Relaxed point defects in GaHf6N3 (P21/m)

Each is one defect in a periodic cell, named by the atoms that it adds and removes. Nearby atoms may have rearranged, and its site needn't be the most stable one. Unless it was free, the lattice is the bulk crystal's, which may come from another functional.

One N vacancy (Ga6Hf36N17), relaxed in r2SCAN:
59
Lattice="0 -9.5958 0 -10.0335 0 0.0011 3.2187 0 -9.5276" pbc="T T T"
N -5.457 -7.194 -9.317
N -5.479 -3.998 -9.317
N -5.457 -0.803 -9.317
Hf -0.428 -8.796 -9.033
Hf -0.383 -5.609 -9.047
Hf -0.383 -2.387 -9.047
Hf 2.378 -7.167 -8.272
Hf 2.368 -3.998 -8.31
Hf 2.378 -0.829 -8.272
Hf -4.802 -8.796 -7.918
Hf -4.782 -5.597 -7.909
Hf -4.782 -2.4 -7.909
N 0.153 -7.184 -7.466
N 0.168 -3.998 -7.495
N 0.153 -0.812 -7.466
Hf -2.151 -7.191 -7.019
Hf -2.144 -3.998 -7.024
Hf -2.151 -0.805 -7.019
N -3.442 -8.796 -6.139
Hf 0.464 -8.796 -6.066
N -3.444 -5.594 -6.131
N -3.444 -2.403 -6.131
Ga -6.869 -8.796 -5.969
Ga -6.873 -5.597 -5.995
Hf 0.458 -5.594 -6.045
Ga -6.873 -2.4 -5.995
Hf 0.458 -2.403 -6.045
Hf -4.643 -7.197 -5.215
Hf -4.638 -3.998 -5.215
Hf -4.643 -0.8 -5.215
Hf -2.177 -8.796 -4.312
Hf -2.171 -5.602 -4.309
Hf -2.171 -2.394 -4.309
Ga 0.06 -7.206 -3.551
Ga 0.06 -0.791 -3.551
Hf -7.279 -7.191 -3.489
Hf -7.284 -3.998 -3.473
Ga 0.055 -3.998 -3.528
Hf -7.279 -0.806 -3.489
N -3.376 -7.199 -3.401
N -3.377 -3.998 -3.406
N -3.376 -0.798 -3.401
Hf -4.675 -8.796 -2.511
Hf -4.667 -5.596 -2.509
Hf -4.667 -2.401 -2.509
N -6.967 -8.796 -2.042
N -6.984 -5.595 -2.033
N -6.984 -2.402 -2.033
Hf -2.057 -7.173 -1.626
Hf -2.038 -3.998 -1.627
Hf -2.057 -0.824 -1.626
Hf -9.126 -8.796 -1.248
Hf -9.188 -5.61 -1.205
Hf -9.188 -2.386 -1.205
Hf -6.405 -7.188 -0.484
Hf -6.42 -3.998 -0.483
Hf -6.405 -0.808 -0.484
N -1.329 -5.59 -0.222
N -1.329 -2.406 -0.222
